Relaxed point defects in ZnMg2O3 (I4/mmm)

Each is one defect in a periodic cell, named by the atoms that it adds and removes. Nearby atoms may have rearranged, and its site needn't be the most stable one. Unless it was free, the lattice is the bulk crystal's, which may come from another functional.

Zn in place of one O atom (Mg26O38Zn14, charge +4), loosely relaxed in r2SCAN:
78
Lattice="-7.4786 1.4957 -6.3338 -1.4957 -7.4786 -6.3338 -7.4786 1.4957 6.3338" pbc="T T T"
O -8.951 -5.967 -10.697
Mg -8.698 -5.96 -8.849
O -7.462 -4.487 -8.48
Mg -5.938 -5.983 -8.445
O -10.372 -4.601 -8.407
Mg -8.934 -2.985 -8.429
O -6.106 -5.965 -6.342
O -3.06 -5.989 -6.346
Zn -13.495 -4.461 -6.327
Zn -4.521 -4.512 -6.33
Zn -7.383 -4.399 -6.33
O -8.911 -3.072 -6.327
O -5.964 -2.983 -6.319
O -12.015 -2.936 -6.319
Zn -7.444 -1.473 -6.324
Zn -10.468 -1.405 -6.333
O -8.955 -0.039 -6.34
Zn -10.536 -4.07 -6.062
Mg -3.011 -5.994 -4.302
Mg -14.905 -2.93 -4.315
Mg -11.966 -0.017 -4.256
Mg -8.964 -0.008 -4.297
Mg -5.913 -0.049 -4.308
Mg -6.014 -5.958 -4.245
O -13.448 -4.478 -4.214
O -10.433 -4.511 -4.174
O -7.516 -4.502 -4.214
O -4.5 -4.53 -4.164
O -1.504 -4.467 -4.231
Mg -8.916 -2.95 -4.168
Mg -5.979 -2.984 -4.218
Mg -12.018 -2.938 -4.166
O -13.457 -1.47 -4.197
O -10.446 -1.508 -4.209
O -7.459 -1.476 -4.201
O -4.451 -1.516 -4.192
O -10.481 1.494 -4.248
Mg -3.08 -3.072 -4.127
Mg -8.947 -5.97 -4.003
Mg -10.658 1.505 -2.272
O -11.953 -0.001 -2.153
O -5.981 -5.971 -2.126
Mg -10.489 -4.48 -2.069
Mg -7.461 -4.46 -2.079
Mg -4.539 -4.46 -2.08
O -11.974 -2.997 -2.127
O -8.969 -2.955 -2.093
O -5.988 -2.968 -2.131
O -2.987 -3.044 -2.091
Mg -13.443 -1.485 -2.086
Mg -10.495 -1.521 -2.105
Mg -7.445 -1.484 -2.106
Mg -4.482 -1.497 -2.101
Mg -1.498 -1.516 -2.054
O -14.942 -0.002 -2.1
O -5.972 0.033 -2.138
O -2.989 -0.011 -2.114
O -8.901 0.06 -2.138
Mg -13.468 1.494 -2.068
O -8.968 -5.97 -2.048
Zn -8.752 1.4 -0.797
O -7.459 -4.437 -0.017
Zn -9.016 -3.137 -0.024
Zn -5.989 -2.968 -0.012
O -10.556 -1.552 -0.001
O -4.481 -1.489 -0.004
O -7.392 -1.383 0.003
Zn -11.979 -0.02 -0.002
Zn -5.875 -0.045 0.003
Zn -2.97 -0.015 -0.022
O -13.386 1.482 -0.013
O -10.418 1.505 0.049
Zn -9.05 -0.532 0.37
O -6.011 0.043 2.12
Mg -7.41 -1.513 2.193
O -8.932 0.03 2.192
Mg -10.477 1.493 2.152
Zn -7.469 1.479 6.302

Zn in place of one O atom (Mg26O38Zn14, charge -2), loosely relaxed in r2SCAN:
78
Lattice="-7.4786 1.4957 -6.3338 -1.4957 -7.4786 -6.3338 -7.4786 1.4957 6.3338" pbc="T T T"
O -10.486 -4.471 -8.616
O -7.458 -4.468 -8.619
Mg -6.009 -5.988 -8.424
Mg -8.973 -3.017 -8.423
O -5.735 -5.985 -6.335
O -2.923 -5.939 -6.335
Zn -13.483 -4.503 -6.336
Zn -4.454 -4.467 -6.334
Zn -10.521 -4.426 -6.332
Zn -7.424 -4.441 -6.331
O -11.952 -2.999 -6.334
O -5.991 -3.012 -6.334
O -8.99 -2.752 -6.335
Zn -10.496 -1.466 -6.335
Zn -7.493 -1.48 -6.336
O -9.012 0.066 -6.335
Mg -3.02 -5.959 -4.285
Mg -14.93 -2.964 -4.285
Mg -9.001 -0.032 -4.283
Mg -5.955 -0.029 -4.285
O -7.479 1.494 -4.292
Mg -6.008 -5.988 -4.248
O -13.45 -4.482 -4.203
O -4.49 -4.462 -4.208
O -1.503 -4.478 -4.202
Mg -11.963 -2.999 -4.202
Mg -8.973 -3.018 -4.244
Mg -5.991 -2.995 -4.202
Mg -2.984 -2.991 -4.204
O -13.433 -1.493 -4.206
O -10.5 -1.502 -4.207
O -7.473 -1.509 -4.204
O -4.485 -1.526 -4.21
Mg -11.97 0.004 -4.202
O -10.482 1.486 -4.202
O -10.489 -4.467 -4.051
Mg -8.975 -5.979 -3.998
O -7.455 -4.465 -4.049
O -9 -0.025 -2.287
O -5.963 -0.023 -2.286
Mg -7.478 1.491 -2.338
O -5.972 -5.977 -2.134
Mg -10.499 -4.462 -2.051
Mg -7.453 -4.458 -2.051
Mg -4.483 -4.497 -2.132
O -11.971 -2.967 -2.125
O -8.982 -2.979 -2.132
O -5.953 -2.991 -2.13
O -3.022 -2.997 -2.131
Mg -13.47 -1.5 -2.133
Mg -10.467 -1.495 -2.134
Mg -7.481 -1.469 -2.085
Mg -4.491 -1.492 -2.135
Mg -1.522 -1.528 -2.053
O -14.951 -0.013 -2.135
O -11.965 -0.029 -2.127
O -3.002 -0.011 -2.135
Mg -13.434 1.468 -2.052
Mg -10.446 1.498 -2.089
O -7.437 -4.562 -0.001
Zn -8.961 -3.011 -0.001
Zn -5.955 -3.026 -0.001
O -7.462 -1.745 -0.001
O -10.467 -1.484 -0.001
O -4.494 -1.498 -0.001
Zn -5.908 -0.066 -0.008
Zn -12.002 -0.026 -0.001
Zn -9.049 -0.049 -0.004
Zn -2.96 0.008 -0.001
O -13.529 1.447 -0.001
O -10.716 1.485 -0.001
Zn -7.479 1.481 0
Mg -7.481 -1.467 2.082
Mg -10.444 1.497 2.086
O -8.997 -0.021 2.282
O -5.966 -0.019 2.28
O -7.48 1.494 4.289
Zn -7.477 1.494 6.332

Zn in place of one O atom (Mg26O38Zn14, charge -4), relaxed in r2SCAN:
78
Lattice="-7.4786 1.4957 -6.3338 -1.4957 -7.4786 -6.3338 -7.4786 1.4957 6.3338" pbc="T T T"
O -10.554 -4.405 -8.681
O -7.394 -4.401 -8.685
Mg -8.977 -5.98 -8.641
Mg -6.049 -5.986 -8.418
Mg -8.973 -3.058 -8.42
O -5.718 -5.975 -6.336
O -2.916 -5.941 -6.335
Zn -13.465 -4.495 -6.334
Zn -7.439 -4.465 -6.335
Zn -4.469 -4.451 -6.335
Zn -10.497 -4.448 -6.336
O -11.959 -3.008 -6.335
O -5.996 -2.999 -6.335
O -9 -2.734 -6.334
Zn -10.514 -1.478 -6.335
Zn -7.485 -1.5 -6.334
O -9.01 0.075 -6.335
Mg -6.05 -5.987 -4.253
Mg -3.03 -5.96 -4.299
Mg -8.972 -3.059 -4.251
Mg -14.932 -2.953 -4.299
Mg -8.999 -0.042 -4.297
Mg -5.946 -0.027 -4.295
O -7.479 1.493 -4.291
O -13.453 -4.483 -4.215
O -1.502 -4.481 -4.219
O -4.495 -4.444 -4.23
Mg -11.973 -3.002 -4.197
Mg -5.992 -2.987 -4.197
Mg -2.984 -3.002 -4.198
O -13.412 -1.489 -4.226
O -10.519 -1.507 -4.226
O -7.473 -1.506 -4.216
O -4.481 -1.545 -4.229
Mg -11.958 0.005 -4.196
O -10.478 1.487 -4.216
O -10.553 -4.405 -3.991
O -7.394 -4.403 -3.985
O -9.062 -0.089 -2.35
O -5.898 -0.087 -2.344
O -5.974 -5.98 -2.12
Mg -4.494 -4.498 -2.139
O -8.981 -2.985 -2.119
O -5.933 -2.986 -2.11
O -3.041 -3.003 -2.11
O -11.974 -2.948 -2.107
Mg -13.471 -1.49 -2.139
Mg -10.463 -1.506 -2.138
Mg -4.479 -1.491 -2.139
Mg -7.481 -1.427 -2.08
O -14.952 -0.011 -2.119
O -11.96 -0.05 -2.106
O -2.998 -0.01 -2.122
Mg -10.404 1.495 -2.083
Mg -10.508 -4.465 -2.04
Mg -7.453 -4.449 -2.037
Mg -1.52 -1.538 -2.039
Mg -13.424 1.468 -2.038
O -7.44 -4.569 -0.001
Zn -8.969 -2.99 -0.002
Zn -5.939 -3.013 -0.001
O -7.453 -1.76 -0.002
O -10.461 -1.495 -0.002
O -4.491 -1.486 -0.001
Zn -11.989 -0.042 0
Zn -9.026 -0.023 0
Zn -5.944 -0.039 -0.003
Zn -2.981 0.001 -0.003
O -13.536 1.449 -0.001
O -10.735 1.477 0
Zn -7.479 1.488 -0.001
Zn -14.956 2.989 -0.001
Mg -7.48 -1.427 2.077
Mg -10.403 1.495 2.082
O -9.062 -0.091 2.347
O -5.898 -0.087 2.346
Mg -7.476 1.495 2.305
O -7.479 1.494 4.289

Zn in place of one O atom (Mg26O38Zn14, charge +1, atomic moments summing to 0.8 μB), loosely relaxed in r2SCAN:
78
Lattice="-7.4786 1.4957 -6.3338 -1.4957 -7.4786 -6.3338 -7.4786 1.4957 6.3338" pbc="T T T"
O -10.472 -4.489 -8.542
O -7.498 -4.502 -8.48
Mg -6.001 -5.991 -8.441
Mg -8.979 -2.999 -8.442
O -6 -5.955 -6.335
O -3.015 -5.97 -6.335
Zn -13.47 -4.504 -6.336
Zn -4.496 -4.494 -6.335
Zn -10.556 -4.351 -6.332
Zn -7.361 -4.314 -6.334
O -11.964 -2.981 -6.335
O -5.956 -2.954 -6.335
O -8.941 -2.908 -6.335
Zn -10.466 -1.474 -6.335
Zn -7.479 -1.444 -6.336
O -8.999 0.007 -6.335
Mg -3.025 -5.962 -4.273
Mg -14.935 -2.969 -4.271
Mg -8.996 -0.026 -4.271
Mg -5.95 -0.026 -4.274
O -7.479 1.494 -4.305
Mg -6.002 -5.991 -4.229
O -13.451 -4.484 -4.218
O -7.497 -4.501 -4.189
O -4.511 -4.484 -4.208
O -1.499 -4.489 -4.205
Mg -11.974 -2.988 -4.207
Mg -8.98 -2.998 -4.227
Mg -5.971 -2.974 -4.217
Mg -3.004 -3.013 -4.217
O -13.457 -1.493 -4.199
O -10.475 -1.503 -4.199
O -7.476 -1.499 -4.206
O -4.463 -1.504 -4.21
Mg -11.958 -0.008 -4.207
O -10.481 1.489 -4.217
O -10.474 -4.487 -4.125
Mg -7.478 1.493 -2.388
O -5.979 -0.004 -2.211
O -5.972 -5.98 -2.119
Mg -10.504 -4.465 -2.061
Mg -7.457 -4.465 -2.065
Mg -4.494 -4.483 -2.128
O -11.99 -2.987 -2.127
O -8.978 -2.992 -2.13
O -5.978 -2.989 -2.137
O -2.995 -2.998 -2.138
Mg -13.45 -1.479 -2.119
Mg -10.483 -1.517 -2.12
Mg -7.473 -1.492 -2.109
Mg -4.479 -1.505 -2.13
Mg -1.517 -1.522 -2.065
O -14.954 -0.003 -2.132
O -11.943 -0.008 -2.128
O -8.956 0.01 -2.146
O -3.002 -0.007 -2.119
Mg -13.429 1.471 -2.062
Mg -10.452 1.5 -2.107
O -7.454 -4.499 -0.001
Zn -8.975 -3.049 -0.001
Zn -5.986 -3.02 -0.001
O -7.512 -1.585 -0.001
O -10.498 -1.538 -0.001
O -4.487 -1.514 -0.001
Zn -9.094 -0.178 -0.001
Zn -5.893 -0.146 -0.004
Zn -11.959 0.002 -0.002
Zn -2.982 0.012 -0.001
Zn 0 -0.002 -0.001
O -13.439 1.478 -0.001
O -10.453 1.463 -0.002
Zn -7.477 1.49 -0.001
Mg -7.474 -1.492 2.106
O -8.955 0.011 2.144
Mg -10.452 1.5 2.105
O -5.981 -0.002 2.206
Mg -7.479 1.496 2.386
O -7.479 1.494 4.303

Zn in place of one O atom (Mg26O38Zn14, charge +3, atomic moments summing to 0.7 μB), loosely relaxed in r2SCAN:
78
Lattice="-7.4786 1.4957 -6.3338 -1.4957 -7.4786 -6.3338 -7.4786 1.4957 6.3338" pbc="T T T"
O -8.952 -5.974 -10.689
Mg -8.723 -5.973 -8.829
O -7.459 -4.494 -8.49
Mg -5.94 -5.991 -8.449
O -10.384 -4.573 -8.406
Mg -8.945 -2.993 -8.428
O -6.084 -5.98 -6.339
O -3.052 -5.998 -6.343
Zn -13.479 -4.479 -6.339
Zn -4.536 -4.521 -6.325
Zn -7.432 -4.438 -6.337
O -8.917 -3.014 -6.319
O -5.982 -2.996 -6.322
O -12.038 -2.91 -6.322
Zn -7.449 -1.478 -6.329
Zn -10.474 -1.378 -6.334
O -8.96 -0.02 -6.341
Zn -10.553 -4.026 -6.071
Mg -3.013 -5.993 -4.281
Mg -14.907 -2.942 -4.312
Mg -5.919 -0.05 -4.309
Mg -8.968 -0.004 -4.28
Mg -6 -5.98 -4.229
O -13.446 -4.485 -4.226
O -10.451 -4.484 -4.17
O -7.512 -4.504 -4.213
O -4.502 -4.527 -4.166
O -1.505 -4.482 -4.224
Mg -5.983 -2.993 -4.227
Mg -12.022 -2.935 -4.162
Mg -8.92 -2.949 -4.169
O -13.458 -1.47 -4.187
O -10.453 -1.499 -4.201
O -7.464 -1.474 -4.194
O -4.455 -1.516 -4.21
Mg -11.966 0.004 -4.241
O -10.468 1.489 -4.217
Mg -8.965 -5.975 -4.067
Mg -3.068 -3.066 -4.143
O -5.961 0.021 -2.16
Mg -10.56 1.497 -2.182
O -8.968 -5.975 -2.08
O -5.973 -5.983 -2.121
Mg -10.487 -4.484 -2.076
Mg -7.46 -4.469 -2.085
Mg -4.53 -4.472 -2.087
O -11.975 -2.999 -2.126
O -8.972 -2.959 -2.096
O -5.987 -2.974 -2.14
O -2.995 -3.032 -2.097
Mg -13.452 -1.491 -2.082
Mg -10.493 -1.518 -2.101
Mg -7.449 -1.481 -2.101
Mg -4.486 -1.491 -2.108
Mg -1.497 -1.513 -2.069
O -14.945 -0.003 -2.11
O -11.945 -0.003 -2.139
O -2.986 -0.011 -2.129
O -8.895 0.082 -2.084
Mg -13.454 1.49 -2.081
Zn -8.538 1.466 -0.65
O -7.466 -4.458 -0.02
Zn -9.009 -3.133 -0.017
Zn -5.998 -2.961 -0.01
O -10.564 -1.575 0.002
O -4.493 -1.473 -0.003
O -7.42 -1.447 0.012
Zn -11.974 -0.02 -0.01
Zn -5.937 -0.025 -0.006
Zn -2.99 -0.006 -0.013
O -13.4 1.479 -0.019
O -10.383 1.497 0.004
Zn -9.07 -0.496 0.302
O -6.011 0.033 2.122
Mg -10.466 1.491 2.121
Mg -7.427 -1.516 2.177
O -8.955 -0.001 2.176
Zn -7.47 1.477 6.294

Zn in place of one O atom (Mg26O38Zn14, charge -1, atomic moments summing to 0.8 μB), loosely relaxed in r2SCAN:
78
Lattice="-7.4786 1.4957 -6.3338 -1.4957 -7.4786 -6.3338 -7.4786 1.4957 6.3338" pbc="T T T"
O -10.486 -4.476 -8.606
O -7.473 -4.484 -8.557
Mg -6.006 -5.992 -8.429
Mg -8.978 -3.007 -8.431
O -5.842 -5.957 -6.334
O -2.965 -5.954 -6.335
Zn -13.46 -4.515 -6.336
Zn -4.476 -4.475 -6.335
Zn -10.505 -4.389 -6.331
Zn -7.424 -4.362 -6.334
O -11.944 -2.997 -6.335
O -5.981 -2.988 -6.335
O -8.953 -2.77 -6.335
Zn -10.487 -1.459 -6.335
Zn -7.48 -1.444 -6.336
O -9.017 0.06 -6.335
Mg -3.023 -5.961 -4.283
Mg -14.93 -2.97 -4.273
Mg -9.002 -0.026 -4.273
Mg -5.95 -0.028 -4.284
O -7.478 1.493 -4.293
Mg -6.006 -5.991 -4.241
O -13.449 -4.483 -4.209
O -4.498 -4.468 -4.21
O -1.501 -4.486 -4.197
Mg -11.966 -2.997 -4.203
Mg -8.978 -3.006 -4.238
Mg -5.984 -2.988 -4.213
Mg -2.99 -3 -4.213
O -13.441 -1.496 -4.198
O -10.491 -1.499 -4.199
O -7.474 -1.501 -4.199
O -4.475 -1.521 -4.212
Mg -11.967 0.002 -4.204
O -10.483 1.488 -4.209
O -10.49 -4.471 -4.06
O -7.471 -4.482 -4.112
Mg -8.976 -5.981 -3.98
Mg -7.477 1.49 -2.355
O -5.962 -0.02 -2.276
O -8.982 -0.01 -2.223
O -5.97 -5.979 -2.127
Mg -10.503 -4.463 -2.052
Mg -7.451 -4.465 -2.063
Mg -4.486 -4.494 -2.132
O -11.978 -2.97 -2.125
O -8.979 -2.99 -2.138
O -5.962 -2.992 -2.138
O -3.011 -2.996 -2.139
Mg -13.464 -1.492 -2.123
Mg -10.47 -1.504 -2.124
Mg -7.475 -1.484 -2.096
Mg -4.487 -1.495 -2.134
Mg -1.522 -1.521 -2.063
O -14.953 -0.005 -2.139
O -11.956 -0.024 -2.127
O -3.004 -0.009 -2.127
Mg -13.43 1.47 -2.054
Mg -10.447 1.5 -2.095
O -7.436 -4.552 -0.001
Zn -8.973 -3.049 -0.001
Zn -5.966 -3.033 -0.001
O -7.5 -1.723 -0.001
O -10.474 -1.504 -0.002
O -4.509 -1.495 -0.001
Zn -9.031 -0.131 -0.001
Zn -5.944 -0.102 -0.004
Zn -11.981 -0.016 -0.002
Zn -2.991 0.023 -0.001
Zn 0 -0.002 -0.001
O -13.488 1.462 -0.001
O -10.611 1.463 -0.002
Zn -7.478 1.489 -0.001
Mg -7.475 -1.483 2.094
Mg -10.447 1.5 2.092
O -8.981 -0.008 2.221
O -5.966 -0.016 2.271
O -7.479 1.495 4.292

Zn in place of one O atom (Mg26O38Zn14, charge -3, atomic moments summing to 0.6 μB), relaxed in r2SCAN:
78
Lattice="-7.4786 1.4957 -6.3338 -1.4957 -7.4786 -6.3338 -7.4786 1.4957 6.3338" pbc="T T T"
O -10.523 -4.435 -8.643
O -7.423 -4.434 -8.646
Mg -6.025 -5.987 -8.421
Mg -8.972 -3.036 -8.421
O -5.73 -5.975 -6.335
O -2.919 -5.94 -6.335
Zn -13.476 -4.499 -6.336
Zn -4.459 -4.457 -6.335
Zn -10.516 -4.432 -6.335
Zn -7.42 -4.45 -6.334
O -11.957 -3.002 -6.335
O -5.992 -3.002 -6.335
O -8.998 -2.744 -6.335
Zn -10.506 -1.47 -6.335
Zn -7.489 -1.491 -6.335
O -9.012 0.073 -6.335
Zn -7.478 1.493 -6.335
Mg -3.022 -5.96 -4.287
Mg -14.932 -2.961 -4.287
Mg -9 -0.035 -4.287
Mg -5.953 -0.027 -4.286
O -7.479 1.494 -4.289
Mg -6.025 -5.988 -4.249
O -13.451 -4.484 -4.207
O -4.49 -4.453 -4.218
O -1.501 -4.479 -4.208
Mg -11.966 -3.002 -4.201
Mg -8.972 -3.036 -4.249
Mg -5.992 -2.993 -4.201
Mg -2.983 -2.994 -4.202
O -13.422 -1.493 -4.214
O -10.509 -1.503 -4.214
O -7.474 -1.508 -4.208
O -4.485 -1.535 -4.218
Mg -11.966 0.006 -4.2
O -10.48 1.488 -4.207
O -10.523 -4.435 -4.027
O -7.423 -4.434 -4.023
O -9.031 -0.058 -2.313
O -5.93 -0.057 -2.309
Mg -7.479 1.495 -2.324
O -5.973 -5.98 -2.129
Mg -4.487 -4.498 -2.135
O -11.969 -2.957 -2.118
O -8.98 -2.983 -2.128
O -5.943 -2.989 -2.122
O -3.031 -2.999 -2.122
Mg -13.471 -1.498 -2.135
Mg -10.462 -1.498 -2.135
Mg -7.481 -1.454 -2.085
Mg -4.487 -1.49 -2.136
O -14.952 -0.012 -2.128
O -11.964 -0.04 -2.118
O -3.001 -0.008 -2.129
Mg -10.428 1.496 -2.087
Mg -10.501 -4.464 -2.05
Mg -7.453 -4.457 -2.049
Mg -1.521 -1.53 -2.05
Mg -13.431 1.468 -2.05
O -7.44 -4.566 -0.001
Zn -8.964 -3.001 -0.002
Zn -5.947 -3.022 -0.001
O -7.455 -1.749 -0.001
O -10.462 -1.49 -0.001
O -4.495 -1.49 -0.001
Zn -5.933 -0.058 -0.002
Zn -11.995 -0.034 -0.001
Zn -9.038 -0.041 -0.001
Zn -2.974 0.006 -0.002
O -13.534 1.448 -0.001
O -10.723 1.481 -0.001
Zn -7.48 1.491 -0.001
Mg -7.481 -1.454 2.083
Mg -10.428 1.496 2.085
O -9.031 -0.058 2.31
O -5.93 -0.057 2.307
Mg -7.478 1.495 2.322
O -7.479 1.494 4.287

One Zn vacancy (Mg60O90Zn29, charge -2), relaxed in r2SCAN:
179
Lattice="-8.9743 8.9743 0 -10.4701 -4.4872 -6.3338 -4.4872 -10.4701 6.3338" pbc="T T T"
O -12.056 -2.901 -6.333
Mg -11.918 -5.937 -4.278
Mg -11.919 -3.038 -4.276
Mg -9.021 -3.04 -4.278
Mg -17.994 3.037 -4.279
O -13.46 -4.486 -4.193
Mg -14.942 -2.993 -4.24
O -16.454 -1.497 -4.192
O -13.471 -1.487 -4.176
O -10.471 -1.497 -4.193
Mg -17.949 0.015 -4.243
Mg -14.957 -0.001 -4.224
Mg -11.965 -0.015 -4.24
O -19.443 1.496 -4.195
O -16.443 1.486 -4.178
O -13.46 1.496 -4.192
Mg -14.972 2.992 -4.243
O -16.454 4.485 -4.195
O -10.47 -4.488 -4.083
O -20.933 -2.985 -2.154
O -11.972 5.975 -2.154
Mg -13.463 -10.486 -2.093
O -14.96 -8.977 -2.137
O -11.965 -8.977 -2.134
Mg -16.454 -7.481 -2.101
Mg -13.459 -7.479 -2.107
Mg -10.473 -7.472 -2.107
O -17.949 -5.985 -2.142
O -14.96 -5.983 -2.134
O -11.975 -5.994 -2.114
O -8.966 -5.992 -2.113
Mg -19.461 -4.49 -2.093
Mg -16.455 -4.491 -2.102
Mg -13.453 -4.491 -2.106
Mg -10.469 -4.489 -2.091
Mg -7.486 -4.485 -2.107
O -17.949 -2.994 -2.135
O -14.961 -2.996 -2.128
O -11.973 -2.985 -2.111
O -8.964 -2.983 -2.114
O -5.981 -2.993 -2.134
Mg -19.449 -1.497 -2.107
Mg -16.455 -1.498 -2.102
Mg -13.456 -1.502 -2.106
Mg -10.467 -1.505 -2.106
Mg -7.479 -1.499 -2.107
Mg -4.471 -1.495 -2.093
O -17.952 -0.004 -2.131
O -14.958 0.001 -2.121
O -11.962 0.003 -2.129
O -8.974 0.002 -2.134
O -5.98 0.002 -2.137
Mg -16.459 1.502 -2.108
Mg -13.459 1.498 -2.102
Mg -10.466 1.497 -2.102
Mg -7.476 1.496 -2.101
O -14.954 2.995 -2.131
O -11.964 2.991 -2.135
O -8.972 2.992 -2.142
Mg -13.46 4.491 -2.107
Mg -10.467 4.503 -2.093
O -13.375 -13.376 0
Zn -14.957 -12.089 0.001
Zn -11.965 -11.966 0
O -13.47 -10.454 0.001
O -10.473 -10.474 0
O -16.452 -10.448 0.002
Zn -17.947 -8.973 0
Zn -14.959 -8.998 -0.001
Zn -11.977 -8.981 -0.002
Zn -8.976 -8.977 0
O -19.422 -7.479 -0.002
O -16.448 -7.474 0
O -13.468 -7.48 0.002
O -10.474 -7.489 0.003
O -7.478 -7.479 0
Zn -21.062 -5.984 -0.002
Zn -17.971 -5.986 0.001
Zn -14.962 -5.988 0
Zn -11.969 -5.986 -0.001
Zn -8.973 -5.984 -0.002
Zn -5.981 -5.982 0
O -19.427 -4.496 -0.001
O -16.454 -4.494 -0.002
O -13.467 -4.493 0
O -10.466 -4.492 0.005
O -7.469 -4.484 0.003
O -4.483 -4.484 0
Zn -17.955 -3.003 0.002
Zn -14.959 -2.996 0.001
Zn -11.966 -2.992 0
Zn -8.972 -2.988 -0.001
Zn -5.976 -2.981 -0.002
Zn -2.992 -2.993 0
O -1.581 -1.582 0
O -16.462 -1.5 -0.003
O -13.465 -1.492 -0.005
O -10.464 -1.491 0
O -7.477 -1.49 0.002
O -4.504 -1.488 0.001
Zn -14.958 0.001 0.002
Zn -11.962 0.002 0.001
Zn -8.969 0.004 0
Zn -5.96 0.001 -0.001
Zn -2.869 0 0.001
O -13.457 1.505 -0.003
O -10.463 1.496 -0.002
O -7.483 1.49 0
O -4.509 1.494 0.002
Zn -11.954 2.997 0.002
Zn -8.972 3.013 0.001
Zn -5.984 2.989 0
Zn -2.996 2.996 0
O -10.461 4.469 -0.001
O -7.479 4.464 -0.002
O -4.487 4.487 0
Zn -5.978 5.978 0
Zn -8.974 6.105 -0.002
Mg -13.464 -10.488 2.093
Mg -10.471 -10.476 2.106
O -14.958 -8.976 2.142
O -11.967 -8.975 2.135
O -8.977 -8.979 2.131
Mg -16.455 -7.48 2.101
Mg -13.465 -7.481 2.102
Mg -10.472 -7.482 2.101
Mg -7.472 -7.486 2.107
O -17.951 -5.986 2.137
O -14.957 -5.986 2.134
O -11.969 -5.987 2.128
O -8.973 -5.984 2.121
O -5.979 -5.98 2.131
Mg -19.46 -4.49 2.093
Mg -16.452 -4.485 2.107
Mg -13.464 -4.479 2.105
Mg -10.475 -4.482 2.105
Mg -7.476 -4.485 2.101
Mg -4.482 -4.487 2.106
O -17.95 -2.991 2.134
O -14.967 -3.001 2.113
O -11.958 -3 2.11
O -8.97 -2.988 2.128
O -5.982 -2.99 2.135
Mg -16.445 -1.499 2.106
Mg -13.462 -1.495 2.091
Mg -10.478 -1.494 2.105
Mg -7.476 -1.493 2.102
Mg -4.47 -1.493 2.093
O -14.966 0.008 2.113
O -11.957 0.009 2.113
O -8.971 -0.001 2.134
O -5.982 0.001 2.142
Mg -13.459 1.487 2.106
Mg -10.472 1.494 2.107
Mg -7.477 1.497 2.101
O -11.967 2.992 2.134
O -8.971 2.993 2.137
Mg -10.468 4.502 2.093
O -11.959 -11.96 2.154
O -2.998 -2.999 2.154
O -13.461 -1.496 4.083
O -7.478 -10.469 4.194
Mg -8.959 -8.976 4.242
O -10.471 -7.48 4.192
O -7.488 -7.47 4.178
O -4.488 -7.48 4.195
Mg -11.966 -5.969 4.239
Mg -8.974 -5.984 4.224
Mg -5.982 -5.999 4.242
O -13.46 -4.487 4.193
O -10.46 -4.497 4.175
O -7.477 -4.487 4.192
Mg -8.988 -2.991 4.239
O -10.47 -1.498 4.193
Mg -5.937 -9.021 4.279
Mg -14.91 -2.944 4.278
Mg -12.012 -2.946 4.276
Mg -12.013 -0.047 4.278
O -11.875 -3.083 6.332
